Relaxed structures from a DFT study of these cases:
- MoCl5 adsorbed on a full inhibitor layer of butanethiol (bound by BuSH → C4H9S* + ½ H2; 5.9 per nm²) on bare Mo(110)
- the reaction MoCl5 → MoCl4* + Cl* at a full inhibitor layer of butanethiol (bound by BuSH → C4H9S* + ½ H2; 5.9 per nm²) on bare Mo(110)
- the reaction [C4H9S]* + MoCl5 → Cl* + [C4H9S]MoCl4* at a full inhibitor layer of butanethiol (bound by BuSH → C4H9S* + ½ H2; 5.9 per nm²) on bare Mo(110)
- the reaction MoCl5 → MoCl5* (between the inhibitors) at a full inhibitor layer of butanethiol (bound by BuSH → C4H9S* + ½ H2; 5.9 per nm²) on bare Mo(110)
- MoCl5 adsorbed on a full inhibitor layer of butanethiol (bound by BuSH → C4H9S* + ½ H2; 5.9 per nm²), less one molecule per cell, on bare Mo(110)
- the reaction [C4H9S]* + MoCl5 → Cl* + [C4H9S]MoCl4* at a full inhibitor layer of butanethiol (bound by BuSH → C4H9S* + ½ H2; 5.9 per nm²), less one molecule per cell, on bare Mo(110)
- the reaction MoCl5 → MoCl5* (between the inhibitors) at a full inhibitor layer of butanethiol (bound by BuSH → C4H9S* + ½ H2; 5.9 per nm²), less one molecule per cell, on bare Mo(110)

They can include metastable forms and reference structures, such as a clean host or a free molecule. Learned potentials proposed many of the starting structures, and made any amorphous part.

A slab (C36Cl5H81Mo89S9, net moment 1.8 μB), relaxed in r2SCAN+rVV10 with the first 44 atoms held:
220
Lattice="12.9631 0 0 -6.1003 11.8623 0 0 0 32.5" pbc="T T F"
Mo 6.482 0 6
Mo 9.15 0.539 6
Mo 11.819 1.078 6
Mo 1.525 1.618 6
Mo 4.194 2.157 6
Mo 6.863 2.696 6
Mo 9.532 3.235 6
Mo -0.762 3.774 6
Mo 1.906 4.314 6
Mo 4.575 4.853 6
Mo 7.244 5.392 6
Mo -3.05 5.931 6
Mo -0.381 6.47 6
Mo 2.288 7.01 6
Mo 4.957 7.549 6
Mo 7.625 8.088 6
Mo -2.669 8.627 6
Mo 0 9.166 6
Mo 2.669 9.706 6
Mo 5.338 10.245 6
Mo -4.957 10.784 6
Mo -2.288 11.323 6
Mo 0 0 8.223
Mo 2.669 0.539 8.223
Mo 5.338 1.078 8.223
Mo 8.007 1.618 8.223
Mo 10.676 2.157 8.223
Mo 0.381 2.696 8.223
Mo 3.05 3.235 8.223
Mo 5.719 3.774 8.223
Mo 8.388 4.314 8.223
Mo -1.906 4.853 8.223
Mo 0.763 5.392 8.223
Mo 3.431 5.931 8.223
Mo 6.1 6.47 8.223
Mo 8.769 7.01 8.223
Mo -1.525 7.549 8.223
Mo 1.144 8.088 8.223
Mo 3.813 8.627 8.223
Mo 6.482 9.166 8.223
Mo -3.813 9.706 8.223
Mo -1.144 10.245 8.223
Mo 1.525 10.784 8.223
Mo 4.194 11.323 8.223
Mo 11.794 1.098 10.424
Mo 6.838 2.718 10.429
Mo 1.89 4.341 10.448
Mo 7.248 5.379 10.444
Mo -3.053 5.946 10.444
Mo 2.293 6.999 10.449
Mo 7.609 8.095 10.44
Mo -2.656 8.617 10.439
Mo 2.65 9.717 10.424
Mo 5.349 10.222 10.435
Mo -4.953 10.783 10.449
Mo -2.305 11.337 10.425
Mo 0.392 11.845 10.433
Mo 9.144 0.54 10.452
Mo 1.545 1.609 10.455
Mo 4.175 2.161 10.473
Mo 9.546 3.241 10.497
Mo -0.77 3.77 10.472
Mo 4.553 4.857 10.457
Mo -0.407 6.472 10.467
Mo 4.97 7.544 10.461
Mo 0.014 9.169 10.456
Mo 6.841 11.849 12.545
Mo 5.33 1.046 12.584
Mo 7.956 1.594 12.567
Mo 0.364 2.665 12.579
Mo 5.766 3.775 12.642
Mo 0.835 5.389 12.639
Mo 6.117 6.473 12.594
Mo 8.793 6.973 12.585
Mo 1.172 8.082 12.59
Mo 3.83 8.611 12.572
Mo -3.774 9.675 12.558
Mo -1.129 10.24 12.566
Mo 4.212 11.273 12.56
Mo 3.075 3.213 12.665
Mo 8.374 4.32 12.652
Mo -1.876 4.827 12.729
Mo 3.45 5.925 12.695
Mo -1.491 7.538 12.678
Mo 6.511 9.178 12.742
Mo 1.535 10.79 12.746
Mo 2.602 0.481 12.761
Mo 10.612 2.078 12.753
S 9.16 0.562 14.371
S 3.929 1.775 14.406
S -1.037 3.296 14.421
S 5.172 7.92 14.435
S 0.196 9.47 14.416
S -4.931 10.86 14.371
S -2.806 6.545 14.521
S 2.193 5.094 14.633
S 7.111 3.674 14.66
H 7.287 5.951 15.49
H -2.586 8.664 15.612
H 2.344 7.265 15.688
H 5.078 9.793 15.872
H 0.139 11.279 15.923
H 0.99 0.659 16.021
C 7.061 4.988 15.955
C -2.776 7.666 16.017
H 9.017 2.148 16.098
H 4.051 3.424 16.059
H -0.919 4.892 16.125
C 2.14 6.265 16.08
C 5.063 8.726 16.113
C 0.117 10.204 16.121
C -5.065 11.435 16.134
C 9.056 1.059 16.158
C 3.927 2.346 16.17
C -1.048 3.813 16.199
H 6.036 5.011 16.338
H 1.106 6.234 16.434
H -3.804 7.629 16.383
H 8.08 0.706 16.497
H 2.919 2.154 16.544
H 4.066 8.472 16.48
H -0.876 9.947 16.495
H 6.924 11.083 16.482
H 11.144 0.809 16.575
H 5.975 1.86 16.563
H 1.001 3.325 16.591
H 10.91 3.606 16.57
H 9.056 4.588 16.563
H 2.187 9.974 16.635
H -2.977 11.236 16.589
H -0.768 7.363 16.703
H 7.124 8.545 16.674
H 4.133 5.919 16.786
C 10.18 0.583 17.049
C 8.061 4.607 17.024
C 5.003 1.768 17.061
C 0.026 3.207 17.078
C -1.79 7.252 17.086
C 6.136 8.335 17.103
C 1.204 9.775 17.08
C -3.944 11.01 17.057
H 4.828 0.704 17.244
H -0.145 2.136 17.215
C 3.107 5.832 17.164
H -3.975 9.929 17.215
H 4.034 11.358 17.171
H -1.929 6.194 17.319
H 6.097 7.259 17.288
H 1.147 8.696 17.254
H 7.855 3.586 17.366
H 2.948 4.772 17.387
H 8.244 6.56 17.912
H 2.086 0.958 18.209
H 5.183 3.598 18.174
C 8.082 5.527 18.231
H -1.852 9.12 18.161
H 5.984 10.168 18.217
H 1.105 11.603 18.203
H 10.151 2.353 18.275
H 0.16 4.991 18.268
H 3.084 7.693 18.252
C 10.087 1.268 18.417
C 5.026 2.533 18.387
C 0.02 3.916 18.435
C -1.963 8.052 18.375
C 5.959 9.092 18.421
C 1.061 10.528 18.404
C -4.068 11.742 18.396
C 2.961 6.625 18.459
H 10.138 5.03 18.728
H 7.109 5.507 18.734
H -2.989 7.922 18.737
H 1.939 6.507 18.837
H 4.958 8.887 18.816
H 0.062 10.343 18.814
H -5.066 11.559 18.808
H 9.1 1.087 18.854
H 7.085 2.098 18.92
H 4.038 2.462 18.858
H -0.966 3.809 18.899
H 12.154 0.94 18.987
H 2.076 3.473 18.973
H 3.118 10.269 19.037
H -2.011 11.46 19.035
H 0.044 7.752 19.138
H 8.012 8.905 19.101
C 9.16 5.108 19.209
H 4.985 6.289 19.174
C 11.152 0.822 19.407
C 6.086 2.052 19.363
C 1.075 3.412 19.407
C 2.109 10.163 19.444
C -3.023 11.351 19.431
C 3.955 6.188 19.526
C -0.992 7.638 19.47
C 6.999 8.747 19.479
H 8.936 4.121 19.625
H 5.909 1.021 19.677
H 0.892 2.374 19.69
H 4.925 11.635 19.682
H 3.806 5.143 19.805
H -1.145 6.597 19.766
H 6.924 7.708 19.804
H 1.991 9.133 19.784
H -3.148 10.317 19.756
H 9.262 5.832 20.02
H 3.002 0.122 20.316
H 11.091 1.413 20.322
H 6.112 2.669 20.26
H 1.069 4.004 20.323
H 2.037 10.814 20.318
H 3.86 6.786 20.434
H -1.127 8.243 20.368
H 6.878 9.371 20.366
Cl -1.785 4.203 21.623
Cl 6.919 5.007 21.632
Cl 8.62 2.217 21.846
Mo 9.031 4.503 22.415
Cl -3.498 6.831 22.53
Cl 8.978 4.177 24.607

A slab (C36Cl5H81Mo89S9, net moment 1.8 μB), relaxed in r2SCAN+rVV10 with the first 44 atoms held:
220
Lattice="12.9631 0 0 -6.1003 11.8623 0 0 0 32.5" pbc="T T F"
Mo 6.482 0 6
Mo 9.15 0.539 6
Mo 11.819 1.078 6
Mo 1.525 1.618 6
Mo 4.194 2.157 6
Mo 6.863 2.696 6
Mo 9.532 3.235 6
Mo -0.762 3.774 6
Mo 1.906 4.314 6
Mo 4.575 4.853 6
Mo 7.244 5.392 6
Mo -3.05 5.931 6
Mo -0.381 6.47 6
Mo 2.288 7.01 6
Mo 4.957 7.549 6
Mo 7.625 8.088 6
Mo -2.669 8.627 6
Mo 0 9.166 6
Mo 2.669 9.706 6
Mo 5.338 10.245 6
Mo -4.957 10.784 6
Mo -2.288 11.323 6
Mo 0 0 8.223
Mo 2.669 0.539 8.223
Mo 5.338 1.078 8.223
Mo 8.007 1.618 8.223
Mo 10.676 2.157 8.223
Mo 0.381 2.696 8.223
Mo 3.05 3.235 8.223
Mo 5.719 3.774 8.223
Mo 8.388 4.314 8.223
Mo -1.906 4.853 8.223
Mo 0.763 5.392 8.223
Mo 3.431 5.931 8.223
Mo 6.1 6.47 8.223
Mo 8.769 7.01 8.223
Mo -1.525 7.549 8.223
Mo 1.144 8.088 8.223
Mo 3.813 8.627 8.223
Mo 6.482 9.166 8.223
Mo -3.813 9.706 8.223
Mo -1.144 10.245 8.223
Mo 1.525 10.784 8.223
Mo 4.194 11.323 8.223
Mo 9.139 0.541 10.447
Mo 11.797 1.095 10.426
Mo 6.834 2.72 10.424
Mo 7.252 5.381 10.435
Mo -3.048 5.942 10.443
Mo 2.294 7.004 10.45
Mo 7.612 8.097 10.436
Mo -2.656 8.616 10.434
Mo 2.648 9.724 10.419
Mo 5.354 10.224 10.433
Mo -4.96 10.777 10.45
Mo -2.306 11.336 10.428
Mo 0.39 11.848 10.436
Mo 1.55 1.618 10.473
Mo 4.178 2.156 10.473
Mo 9.55 3.241 10.494
Mo -0.766 3.763 10.47
Mo 1.899 4.332 10.459
Mo 4.542 4.854 10.474
Mo -0.405 6.473 10.457
Mo 4.971 7.549 10.451
Mo 0.014 9.174 10.456
Mo 5.321 1.069 12.583
Mo 7.948 1.601 12.564
Mo 0.343 2.653 12.592
Mo 5.768 3.781 12.633
Mo 8.38 4.32 12.638
Mo 0.828 5.402 12.599
Mo 6.142 6.476 12.576
Mo 8.792 6.972 12.581
Mo 1.164 8.092 12.59
Mo 3.824 8.634 12.553
Mo -3.77 9.67 12.562
Mo -1.139 10.235 12.571
Mo 4.212 11.274 12.559
Mo 6.845 11.842 12.559
Mo 2.596 0.473 12.736
Mo 10.607 2.068 12.737
Mo 3.477 5.977 12.713
Mo -1.484 7.538 12.659
Mo 3.066 3.245 12.783
Mo -1.865 4.821 12.753
Mo 6.501 9.163 12.772
Mo 1.528 10.801 12.752
S 9.103 0.505 14.361
S 3.885 1.653 14.414
S -1.083 3.239 14.432
S 5.089 7.809 14.402
S 0.193 9.492 14.425
S -5.013 10.73 14.377
S 2.2 4.956 14.507
S -2.781 6.516 14.487
S 7.133 3.657 14.636
H 7.337 5.935 15.454
H -2.532 8.586 15.635
C 7.128 4.973 15.93
H 2.12 6.871 15.903
C -2.712 7.577 16.017
H 4.828 9.537 15.978
H 0.062 11.265 15.988
H 8.865 2.024 16.141
C 4.86 8.455 16.137
C 0.073 10.182 16.15
H 1.005 0.403 16.152
C 8.963 0.937 16.163
C 3.759 1.538 16.246
C 2.086 5.806 16.154
C -5.202 11.179 16.179
C -1.189 3.55 16.251
H -1.226 4.636 16.302
H 6.116 4.996 16.342
H 3.653 0.47 16.445
H -3.733 7.531 16.4
H 3.863 8.126 16.438
H 6.72 10.945 16.416
H 8.005 0.523 16.484
H 5.881 1.682 16.522
H 2.831 2.044 16.523
H 9.144 4.607 16.505
H 1.083 5.571 16.52
H -0.915 9.882 16.507
H 11.059 0.777 16.584
H 10.814 3.156 16.584
H 0.914 3.257 16.569
H 4.139 5.625 16.728
H -0.691 7.251 16.66
H 6.912 8.246 16.714
H 2.145 9.996 16.674
H 5.027 3.183 16.787
H -3.217 10.586 16.772
C 10.107 0.484 17.042
C 4.968 2.105 16.957
C 8.153 4.599 16.977
H -0.082 1.923 17.131
C -0.032 3.013 17.068
C 3.15 5.395 17.142
C -1.708 7.139 17.057
C 5.919 8.055 17.139
C 1.165 9.749 17.101
H 4.02 11.253 17.116
H 1.143 8.659 17.222
C -4.238 10.556 17.17
H 7.97 3.571 17.308
H 3.119 4.31 17.286
H -1.851 6.08 17.277
H 5.867 6.981 17.331
H -4.47 9.501 17.325
H 8.324 6.537 17.908
C 8.164 5.495 18.202
H -1.758 8.982 18.17
H 5.833 9.898 18.234
H 1.986 0.513 18.297
H 3.014 7.177 18.342
H 1.001 11.509 18.331
C 9.977 1.099 18.44
H 9.965 2.191 18.351
H -0.021 4.714 18.38
C -1.867 7.912 18.364
C 5.743 8.827 18.447
C 4.916 1.806 18.452
C -0.07 3.622 18.471
C 2.968 6.091 18.49
C 0.998 10.421 18.465
C -4.31 11.316 18.498
H 4.877 0.721 18.593
H 10.207 4.961 18.717
H 7.186 5.468 18.692
H -2.89 7.779 18.732
H 7.046 1.984 18.816
H 4.719 8.681 18.808
H 9.008 0.834 18.873
H 3.982 2.195 18.874
H 2.025 3.288 18.93
H -1.035 3.407 18.938
H 1.963 5.881 18.87
H 0.012 10.172 18.87
H -5.337 11.267 18.876
H 12.066 0.886 18.974
H 6.142 3.47 19.106
H 0.146 7.555 19.092
H 3.069 10.231 19.067
C 6.104 2.383 19.202
C 9.225 5.053 19.187
H 5.02 5.838 19.152
H 7.755 8.497 19.2
H -2.32 10.856 19.236
C 11.08 0.68 19.398
C 1.043 3.138 19.386
C -0.887 7.473 19.442
C 4.006 5.661 19.516
C 6.721 8.434 19.545
C 2.073 10.026 19.466
H 0.937 2.076 19.615
H 8.977 4.067 19.592
C -3.356 10.828 19.578
H 4.929 11.474 19.622
H 3.922 4.596 19.743
H -1.065 6.439 19.744
H 2.02 8.961 19.703
H 6.558 7.414 19.895
H -3.576 9.806 19.891
H 9.328 5.764 20.009
H 10.991 1.222 20.341
H 6.073 2.157 20.267
H 1.027 3.677 20.334
H -0.99 8.083 20.341
H 6.623 9.091 20.411
H 1.97 10.582 20.398
H 3.896 6.206 20.455
H -3.425 11.462 20.463
Cl -1.764 4.056 21.614
Cl 6.97 4.944 21.639
Cl 8.601 2.118 21.819
Mo 9.065 4.389 22.423
Cl -3.412 6.706 22.568
Cl 9 4.031 24.611

A slab (C36Cl5H81Mo89S9, net moment 0.8 μB), relaxed in r2SCAN+rVV10 with the first 44 atoms held:
220
Lattice="12.9631 0 0 -6.1003 11.8623 0 0 0 32.5" pbc="T T F"
Mo 6.482 0 6
Mo 9.15 0.539 6
Mo 11.819 1.078 6
Mo 1.525 1.618 6
Mo 4.194 2.157 6
Mo 6.863 2.696 6
Mo 9.532 3.235 6
Mo -0.762 3.774 6
Mo 1.906 4.314 6
Mo 4.575 4.853 6
Mo 7.244 5.392 6
Mo -3.05 5.931 6
Mo -0.381 6.47 6
Mo 2.288 7.01 6
Mo 4.957 7.549 6
Mo 7.625 8.088 6
Mo -2.669 8.627 6
Mo 0 9.166 6
Mo 2.669 9.706 6
Mo 5.338 10.245 6
Mo -4.957 10.784 6
Mo -2.288 11.323 6
Mo 0 0 8.223
Mo 2.669 0.539 8.223
Mo 5.338 1.078 8.223
Mo 8.007 1.618 8.223
Mo 10.676 2.157 8.223
Mo 0.381 2.696 8.223
Mo 3.05 3.235 8.223
Mo 5.719 3.774 8.223
Mo 8.388 4.314 8.223
Mo -1.906 4.853 8.223
Mo 0.763 5.392 8.223
Mo 3.431 5.931 8.223
Mo 6.1 6.47 8.223
Mo 8.769 7.01 8.223
Mo -1.525 7.549 8.223
Mo 1.144 8.088 8.223
Mo 3.813 8.627 8.223
Mo 6.482 9.166 8.223
Mo -3.813 9.706 8.223
Mo -1.144 10.245 8.223
Mo 1.525 10.784 8.223
Mo 4.194 11.323 8.223
Mo 1.525 1.635 10.429
Mo 9.553 3.26 10.444
Mo -0.785 3.782 10.432
Mo 1.88 4.341 10.372
Mo -3.064 5.959 10.435
Mo -0.428 6.494 10.403
Mo 2.327 6.999 10.432
Mo 7.612 8.088 10.4
Mo 0.029 9.167 10.434
Mo 2.681 9.699 10.436
Mo 9.133 0.526 10.457
Mo 11.817 1.077 10.459
Mo 4.181 2.16 10.476
Mo 6.854 2.694 10.514
Mo 4.573 4.837 10.473
Mo 7.242 5.358 10.453
Mo 4.978 7.536 10.47
Mo -2.65 8.647 10.492
Mo 5.336 10.245 10.459
Mo -4.949 10.785 10.482
Mo -2.302 11.346 10.487
Mo 0.385 11.827 10.474
Mo 0.783 5.368 12.507
Mo 1.147 7.995 12.474
Mo 0.043 0.02 12.627
Mo 8.117 1.685 12.552
Mo 0.388 2.705 12.555
Mo 2.974 3.285 12.564
Mo -1.892 4.876 12.646
Mo 6.121 6.47 12.572
Mo 8.748 6.978 12.581
Mo -3.894 9.622 12.585
Mo 4.205 11.333 12.598
Mo 2.778 0.542 12.747
Mo 5.554 0.908 12.705
Mo 10.708 2.195 12.667
Mo 5.732 3.714 12.728
Mo 8.353 4.346 12.689
Mo 3.35 5.926 12.699
Mo -1.505 7.542 12.719
Mo 3.9 8.611 12.711
Mo 6.536 9.169 12.734
Mo -1.185 10.19 12.734
Mo 1.457 10.702 12.898
S 4.184 2.212 14.291
S -1.155 3.472 14.441
S 4.606 7.019 14.401
S 0.122 8.996 14.402
S 7.167 0.564 14.491
S 1.92 4.822 14.513
S -2.867 6.488 14.531
S -2.878 10.745 14.459
Cl 10.217 0.902 14.738
S 7.173 3.847 14.78
Cl 3.233 9.857 14.817
Mo 5.554 10.812 14.794
Cl 0.498 0.562 15.008
Cl 7.041 8.972 15.159
H 7.201 6.14 15.626
H 9.941 3.176 15.943
H 3.947 3.876 15.91
H -0.001 5.18 15.869
H 1.08 6.564 15.936
H -2.945 8.409 15.929
C 3.869 2.796 16.031
C 6.891 5.176 16.032
C 1.035 5.479 16.031
H 2.93 7.26 16.037
H 2.95 0.501 16.143
C 10.967 3.507 16.097
C 3.961 6.918 16.126
H 2.813 2.561 16.179
H 5.813 5.207 16.188
C -3.122 7.363 16.177
C -0.176 9.375 16.211
H -0.305 10.45 16.186
C -2.937 11.304 16.249
C 7.385 0.348 16.343
H -2.015 4.571 16.32
H 3.95 5.849 16.335
H 8.773 7.254 16.368
H -1.144 8.927 16.422
H 1.7 11.21 16.425
H -1.917 11.184 16.609
H 6.362 0.35 16.712
H 8.036 2.342 16.723
H 11.705 1.66 16.925
H -4.947 10.871 16.904
H 9.273 1.126 16.991
H 5.764 2.581 17.021
H 4.629 8.762 16.998
H 1.845 9.329 17.019
C 8.215 1.346 17.123
C 4.716 2.332 17.195
C -1.256 2.725 17.158
H -0.205 3.029 17.168
H 8.672 4.799 17.185
H -1.24 6.956 17.164
H 5.768 7.459 17.161
C 4.703 7.692 17.185
C -3.923 10.687 17.218
H 4.65 1.25 17.327
H 1.596 3.86 17.309
C 7.588 4.821 17.336
C 1.573 4.951 17.345
H 0.902 7.896 17.341
C 0.839 8.981 17.268
H -3.809 9.606 17.278
Cl 5.308 11.059 17.277
C -2.313 6.885 17.367
H 2.603 5.271 17.491
H 7.306 3.809 17.63
H -2.516 5.829 17.558
H 7.483 6.774 18.251
H 4.291 4.097 18.352
H 2.233 0.527 18.533
H 10.075 2.561 18.545
H 3.11 2.822 18.523
C 11.105 2.921 18.547
C 4.186 3.012 18.461
H -0.241 4.955 18.5
C 7.233 5.738 18.499
H 0.617 6.467 18.529
H -2.468 8.719 18.504
C 7.885 1.268 18.62
C 0.759 5.386 18.558
H 6.15 5.721 18.644
C 4.13 7.392 18.567
H 3.053 7.585 18.557
C -2.673 7.655 18.641
C 0.399 9.561 18.619
H 0.45 10.653 18.566
C -3.716 11.304 18.604
H 6.822 1.043 18.748
H -1.921 3.987 18.793
H 4.233 6.323 18.791
H -3.753 7.587 18.794
H -0.655 9.323 18.777
H 2.665 11.16 18.81
H -2.676 11.16 18.928
H 8.033 2.251 19.079
H 7.256 10.844 19.306
C 8.728 0.238 19.359
H 11.973 1.123 19.372
H 9.761 0.571 19.451
H 4.685 9.283 19.461
C -1.051 2.187 19.61
H 8.997 5.215 19.647
C -4.674 10.723 19.637
H -0.029 2.572 19.652
H 5.866 8.007 19.711
C 4.794 8.215 19.663
H 2.259 9.334 19.727
C 4.833 2.57 19.763
H 5.891 2.829 19.796
C 7.921 5.321 19.79
H -0.883 7.352 19.838
C 1.206 9.072 19.816
H -4.495 9.654 19.777
H 4.749 1.488 19.9
H 1.616 3.943 19.943
C 1.418 5.015 19.88
C -1.954 7.16 19.889
H 1.147 7.988 19.929
H 2.372 5.533 20
H -2.083 6.084 20.029
H 7.545 4.356 20.138
H 8.339 0.04 20.36
H 11.472 2.296 20.604
H 4.345 3.051 20.613
H 7.757 6.048 20.589
H 4.364 7.998 20.643
H -4.558 11.212 20.606
H 0.781 5.282 20.727
H 0.83 9.52 20.738
H -2.338 7.659 20.781

A slab (C36Cl5H81Mo89S9, net moment 0.9 μB), relaxed in r2SCAN+rVV10 with the first 44 atoms held:
220
Lattice="12.9631 0 0 -6.1003 11.8623 0 0 0 32.5" pbc="T T F"
Mo 6.482 0 6
Mo 9.15 0.539 6
Mo 11.819 1.078 6
Mo 1.525 1.618 6
Mo 4.194 2.157 6
Mo 6.863 2.696 6
Mo 9.532 3.235 6
Mo -0.762 3.774 6
Mo 1.906 4.314 6
Mo 4.575 4.853 6
Mo 7.244 5.392 6
Mo -3.05 5.931 6
Mo -0.381 6.47 6
Mo 2.288 7.01 6
Mo 4.957 7.549 6
Mo 7.625 8.088 6
Mo -2.669 8.627 6
Mo 0 9.166 6
Mo 2.669 9.706 6
Mo 5.338 10.245 6
Mo -4.957 10.784 6
Mo -2.288 11.323 6
Mo 0 0 8.223
Mo 2.669 0.539 8.223
Mo 5.338 1.078 8.223
Mo 8.007 1.618 8.223
Mo 10.676 2.157 8.223
Mo 0.381 2.696 8.223
Mo 3.05 3.235 8.223
Mo 5.719 3.774 8.223
Mo 8.388 4.314 8.223
Mo -1.906 4.853 8.223
Mo 0.763 5.392 8.223
Mo 3.431 5.931 8.223
Mo 6.1 6.47 8.223
Mo 8.769 7.01 8.223
Mo -1.525 7.549 8.223
Mo 1.144 8.088 8.223
Mo 3.813 8.627 8.223
Mo 6.482 9.166 8.223
Mo -3.813 9.706 8.223
Mo -1.144 10.245 8.223
Mo 1.525 10.784 8.223
Mo 4.194 11.323 8.223
Mo 9.144 0.542 10.4
Mo 11.803 1.128 10.392
Mo 6.827 2.704 10.388
Mo 4.532 4.864 10.409
Mo -0.401 6.462 10.435
Mo 5.004 7.549 10.417
Mo 2.654 9.71 10.436
Mo 5.367 10.215 10.421
Mo -4.956 10.799 10.404
Mo 1.555 1.645 10.476
Mo 4.178 2.125 10.477
Mo 9.528 3.246 10.529
Mo -0.773 3.784 10.523
Mo 1.904 4.333 10.457
Mo 7.275 5.384 10.451
Mo 9.893 5.917 10.512
Mo 2.303 7.024 10.461
Mo 7.65 8.105 10.453
Mo -2.653 8.65 10.472
Mo 0.017 9.166 10.486
Mo -2.27 11.338 10.474
Mo 0.354 11.857 10.484
Mo 0.021 0.009 12.498
Mo 5.681 3.793 12.496
Mo 6.131 6.478 12.547
Mo -3.748 9.727 12.543
Mo 4.308 11.312 12.469
Mo 7.979 1.575 12.578
Mo 0.345 2.665 12.597
Mo 3.497 5.977 12.573
Mo 1.14 8.062 12.641
Mo 2.616 0.51 12.713
Mo 5.343 1.098 12.692
Mo 10.614 2.046 12.717
Mo 8.227 4.232 12.734
Mo 0.807 5.477 12.715
Mo 8.842 6.934 12.682
Mo -1.407 7.559 12.651
Mo 3.935 8.616 12.655
Mo 1.611 10.811 12.652
Mo 3.052 3.222 12.792
Mo 6.551 9.217 12.751
Mo -1.066 10.294 12.778
Mo -1.876 4.77 12.88
S 9.248 0.467 14.318
S 6.68 2.83 14.411
S 2.429 4.909 14.414
Cl 2.367 9.22 14.377
S -5.291 10.771 14.438
S -1.165 3.016 14.529
S 5.374 7.822 14.454
Cl -3.089 8.431 14.512
S 9.124 5.43 14.579
S 3.427 1.725 14.661
Cl -0.625 5.966 14.735
Mo -0.661 8.43 14.993
S -0.553 10.809 15.201
H 1.414 2.4 15.833
H 5.72 10.861 15.788
H 4.942 3.401 15.901
H 7.252 6.009 15.945
H 7.594 0.646 15.969
C 6.754 11.131 16.008
H -0.074 0.351 16.126
C 8.678 0.611 16.077
C 2.242 1.746 16.113
C 6.02 3.449 16.055
H 10.05 3.379 16.069
H 6.328 4.491 16.082
C 8.322 6.081 16.13
H 8.6 7.135 16.135
H 3.699 8.122 16.13
H 1.87 0.725 16.17
C 11.127 3.31 16.23
C 2.587 5.344 16.207
H 2.728 6.423 16.189
C 4.785 8.191 16.187
H -2.596 10.194 16.35
H 3.779 0.072 16.358
H 9.039 1.589 16.396
H 5.03 9.238 16.353
H -1.471 4.304 16.495
H 3.517 4.866 16.52
C -1.852 10.973 16.505
H 2.569 10.417 16.711
H 0.567 5.64 16.844
Cl 1.127 8.233 16.751
H 1.105 3.975 17.021
H 7.338 9.318 17.003
C 2.97 11.378 17.041
H 11.122 1.312 17.052
C 1.416 5.017 17.118
H 5.139 6.263 17.081
Cl -1.849 7.687 17.127
H 4.057 11.283 17.107
H 6.046 1.673 17.249
C 7.346 10.397 17.194
C 11.476 2.313 17.31
H 7.537 2.585 17.309
C 6.451 2.689 17.286
C 5.303 7.321 17.31
H -4.562 10.668 17.305
C 2.923 2.127 17.418
H -0.401 2.241 17.419
H 3.213 3.176 17.398
C 8.806 5.43 17.407
H 9.893 5.381 17.371
H 6.377 7.457 17.44
H 3.852 1.561 17.526
H 8.43 4.408 17.497
H -0.453 10.057 17.857
C -1.208 10.848 17.877
H -0.685 11.781 18.119
H 5.536 10.492 18.343
H 1.309 11.86 18.294
H 3.486 7.717 18.369
C 2.383 11.708 18.416
H 9.761 2.786 18.516
H 8.705 7.289 18.461
C 6.597 10.718 18.482
H 1.659 0.846 18.585
C 2.056 1.864 18.647
H 1.19 2.529 18.635
C 10.851 2.772 18.63
C 6.012 3.391 18.568
H 4.924 3.488 18.586
H 6.407 4.41 18.565
C 1.769 5.347 18.565
C 8.431 6.245 18.645
H 2.129 6.376 18.594
C 4.556 7.697 18.593
H -2.748 9.626 18.711
H 6.643 11.795 18.66
H 8.888 0.8 18.767
H -1.826 3.811 18.81
H 7.351 6.22 18.798
H 2.592 4.713 18.91
H 4.812 8.722 18.862
C -2.208 10.536 18.983
H -0.235 5.881 19.147
H 2.197 9.674 19.124
H -2.946 11.339 19.061
C 0.574 5.235 19.5
H 4.619 5.743 19.54
H 7.128 8.892 19.525
C 2.607 10.628 19.463
H 0.196 4.211 19.556
H 10.912 0.886 19.713
C 7.128 9.971 19.698
H 3.67 10.485 19.674
C 11.226 1.924 19.836
H 7.577 2.609 19.849
C 6.486 2.665 19.82
H -2.745 5.852 19.794
C 4.817 6.788 19.786
H 6.107 1.64 19.85
C 9.135 5.756 19.902
H -4.809 10.265 19.925
H 3.681 1.393 20.009
H -0.656 1.924 20.001
C 2.799 2.035 19.966
H 3.133 3.065 20.11
H 8.906 4.706 20.106
H 5.848 6.859 20.136
H -0.814 9.496 20.26
C -1.511 10.335 20.322
H 2.118 10.894 20.403
H 0.837 5.543 20.514
H 4.167 7.059 20.621
H 6.516 10.168 20.581
H -0.939 11.221 20.612
H 10.754 2.31 20.742
H 6.151 3.174 20.725
H 2.159 1.777 20.812
H 8.833 6.338 20.775
H -2.225 10.124 21.122
